Relaxed structures: Fm-3m CaF2(110) on P4/nmm BiOCl(001)

3 cells of CaF2(110) on 4 of BiOCl(001), with [001] along [110]; the film is strained by +1.5% and −4.3% in the plane and +1.9% along its normal. The learned potential PET-MAD placed the film on the substrate, for up to three pairs of terminations. DFT then relaxed up to 6 Å on each side of the interface, with the rest of the substrate held and the rest of the film rigid, and the same atoms of each slab alone.

The interface (24 Bi, 30 Ca, 24 Cl, 60 F and 24 O atoms), relaxed in r2SCAN+rVV10:
162
Lattice="3.8929 3.8929 0 -7.7858 7.7858 0 0 0 53.76" pbc="T T F"
Cl -1.947 3.897 6.702
Cl 1.946 3.897 6.702
Cl -5.84 7.79 6.702
Cl -1.947 7.79 6.702
Bi -0.005 1.946 8.078
Bi -3.898 5.839 8.078
Bi -0.005 5.839 8.078
Bi -3.898 9.732 8.078
O -0.001 0.004 9.332
O -1.948 1.949 9.331
O 1.945 1.949 9.331
O -3.894 3.897 9.332
O -0.001 3.897 9.332
O -5.841 5.842 9.331
O -1.948 5.842 9.331
O -3.894 7.79 9.332
Bi -1.948 3.897 10.581
Bi 1.944 3.898 10.581
Bi -5.841 7.79 10.581
Bi -1.948 7.79 10.581
Cl 0 1.946 11.92
Cl -3.893 5.839 11.92
Cl 0 5.839 11.92
Cl -3.893 9.732 11.92
Cl -1.946 3.893 14.095
Cl 1.946 3.893 14.095
Cl -5.839 7.786 14.095
Cl -1.946 7.786 14.095
Bi 0 1.946 15.425
Bi -3.893 5.839 15.425
Bi 0 5.839 15.425
Bi -3.893 9.732 15.425
O 0 0 16.683
O -1.946 1.946 16.683
O 1.946 1.947 16.683
O -3.893 3.893 16.683
O 0 3.893 16.683
O -5.839 5.839 16.683
O -1.946 5.839 16.683
O -3.893 7.786 16.683
Bi -1.946 3.893 17.942
Bi 1.946 3.893 17.942
Bi -5.839 7.786 17.942
Bi -1.946 7.786 17.942
Cl 0 1.946 19.272
Cl -3.893 5.839 19.272
Cl 0 5.839 19.272
Cl -3.893 9.732 19.272
Cl -1.946 3.893 21.447
Cl 1.946 3.893 21.447
Cl -5.839 7.786 21.447
Cl -1.946 7.786 21.447
Bi 0.008 1.948 22.781
Bi -3.892 5.849 22.778
Bi 0.002 5.831 22.776
Bi -3.902 9.736 22.778
O -1.946 1.959 24.026
O -0.001 3.899 24.027
O -1.946 5.843 24.038
O -7.781 7.787 24.019
O -3.89 7.784 24.033
O -0.002 7.786 24.04
O -5.837 9.733 24.02
O -1.947 9.726 24.033
Bi -1.949 3.885 25.273
Bi 1.952 3.894 25.293
Bi -5.848 7.787 25.29
Bi -1.942 7.796 25.268
Cl 0.004 1.902 26.595
Cl -3.902 9.814 26.616
Cl -3.97 5.811 26.66
Cl 0.093 5.851 26.652
F 1.707 4.067 29.272
F -5.494 7.33 29.307
F -2.847 4.656 29.393
F -0.922 6.741 29.432
F -0.34 2.079 29.526
F -3.43 9.288 29.509
Ca 1.321 6.311 29.577
Ca -1.198 8.977 29.583
Ca -3.84 11.524 29.574
Ca 0.686 3.078 31.307
Ca -1.884 5.697 31.299
Ca -4.466 8.306 31.306
F -1.613 3.408 31.418
F 0.396 5.347 31.377
F -4.16 6.037 31.378
F -2.166 7.99 31.426
F -6.746 8.568 31.398
F -4.825 10.598 31.388
F -0.242 2.142 33.312
F 1.658 4.055 33.325
F -2.849 4.75 33.321
F -0.924 6.637 33.318
F -5.431 7.332 33.325
F -3.537 9.25 33.313
Ca -3.834 11.534 33.349
Ca 1.356 6.344 33.35
Ca -1.238 8.938 33.352
Ca 0.708 3.1 35.273
F -1.582 3.404 35.273
F 0.404 5.391 35.273
Ca -1.888 5.695 35.273
F -4.178 5.999 35.273
F -2.192 7.986 35.273
Ca -4.483 8.29 35.273
F -6.773 8.595 35.273
F -4.787 10.582 35.273
F -0.245 2.147 37.229
F 1.662 4.053 37.23
F -2.841 4.742 37.229
Ca 1.357 6.344 37.229
F -0.933 6.648 37.23
F -5.436 7.337 37.229
Ca -1.239 8.939 37.229
F -3.529 9.243 37.23
Ca -3.834 11.534 37.229
Ca 0.708 3.1 39.185
F -1.582 3.404 39.185
F 0.404 5.391 39.185
Ca -1.888 5.695 39.185
F -4.178 5.999 39.185
F -2.192 7.986 39.185
Ca -4.483 8.29 39.185
F -6.773 8.595 39.185
F -4.787 10.582 39.185
F -0.245 2.147 41.141
F 1.662 4.053 41.142
F -2.841 4.742 41.141
Ca 1.357 6.344 41.141
F -0.933 6.648 41.142
F -5.436 7.337 41.141
Ca -1.239 8.939 41.141
F -3.529 9.243 41.142
Ca -3.834 11.534 41.141
Ca 0.708 3.099 43.073
F -1.582 3.404 43.106
F 0.405 5.392 43.105
Ca -1.887 5.695 43.073
F -4.178 5.999 43.106
F -2.19 7.987 43.105
Ca -4.483 8.29 43.073
F -6.773 8.594 43.106
F -4.785 10.583 43.105
F -0.25 2.139 45.03
F 1.667 4.056 45.028
F -2.845 4.734 45.03
F -0.928 6.651 45.028
F -5.44 7.33 45.03
F -3.523 9.246 45.028
Ca 1.356 6.341 45.143
Ca -1.239 8.937 45.143
Ca -3.834 11.532 45.143
Ca 0.709 3.098 46.833
Ca -1.886 5.693 46.833
Ca -4.482 8.288 46.833
F -1.523 3.459 47.041
F 0.349 5.334 47.031
F -4.119 6.055 47.041
F -2.246 7.929 47.031
F -6.714 8.65 47.041
F -4.842 10.524 47.031

The strained slab of Fm-3m CaF2(110) alone (30 Ca and 60 F atoms), relaxed in r2SCAN+rVV10:
90
Lattice="3.8929 3.8929 0 -7.7858 7.7858 0 0 0 30.72" pbc="T T F"
F -0.295 2.096 6.553
F 1.717 4.107 6.551
F -2.89 4.691 6.553
F -0.878 6.703 6.551
F -5.485 7.286 6.553
F -3.474 9.298 6.551
Ca 1.359 6.345 6.74
Ca -1.236 8.94 6.74
Ca -3.832 11.536 6.74
Ca 0.71 3.101 8.439
Ca -1.886 5.696 8.439
Ca -4.481 8.291 8.439
F -1.574 3.412 8.548
F 0.399 5.385 8.547
F -4.17 6.007 8.548
F -2.196 7.981 8.547
F -6.765 8.603 8.548
F -4.791 10.576 8.547
F -0.243 2.15 10.467
F 1.662 4.055 10.466
F -2.838 4.745 10.467
Ca 1.358 6.346 10.502
F -0.933 6.65 10.466
F -5.434 7.34 10.467
Ca -1.237 8.941 10.502
F -3.528 9.245 10.466
Ca -3.833 11.537 10.502
Ca 0.708 3.103 12.426
F -1.581 3.407 12.426
F 0.404 5.394 12.426
Ca -1.887 5.698 12.426
F -4.177 6.002 12.426
F -2.191 7.989 12.426
Ca -4.482 8.293 12.426
F -6.772 8.598 12.426
F -4.786 10.585 12.426
F -0.244 2.15 14.382
F 1.663 4.056 14.382
F -2.84 4.745 14.382
Ca 1.357 6.347 14.382
F -0.933 6.651 14.382
F -5.435 7.34 14.382
Ca -1.238 8.942 14.382
F -3.528 9.246 14.382
Ca -3.833 11.537 14.382
Ca 0.708 3.103 16.338
F -1.581 3.407 16.338
F 0.404 5.394 16.338
Ca -1.887 5.698 16.338
F -4.177 6.002 16.338
F -2.191 7.989 16.338
Ca -4.482 8.293 16.338
F -6.772 8.598 16.338
F -4.786 10.585 16.338
F -0.244 2.15 18.294
F 1.663 4.056 18.294
F -2.84 4.745 18.294
Ca 1.357 6.347 18.294
F -0.933 6.651 18.294
F -5.435 7.34 18.294
Ca -1.238 8.942 18.294
F -3.528 9.246 18.294
Ca -3.833 11.537 18.294
Ca 0.709 3.102 20.226
Ca -1.887 5.698 20.226
Ca -4.482 8.293 20.226
F -1.582 3.407 20.258
F 0.406 5.395 20.257
F -4.177 6.002 20.258
F -2.189 7.991 20.257
F -6.772 8.597 20.258
F -4.784 10.586 20.257
F -0.249 2.142 22.183
F 1.668 4.059 22.18
F -2.844 4.737 22.183
F -0.927 6.654 22.18
F -5.44 7.333 22.183
F -3.523 9.249 22.18
Ca 1.357 6.344 22.296
Ca -1.238 8.94 22.296
Ca -3.834 11.535 22.296
Ca 0.71 3.101 23.986
Ca -1.886 5.696 23.986
Ca -4.481 8.291 23.986
F -1.523 3.462 24.194
F 0.35 5.337 24.184
F -4.118 6.058 24.194
F -2.246 7.932 24.184
F -6.713 8.653 24.194
F -4.841 10.527 24.184
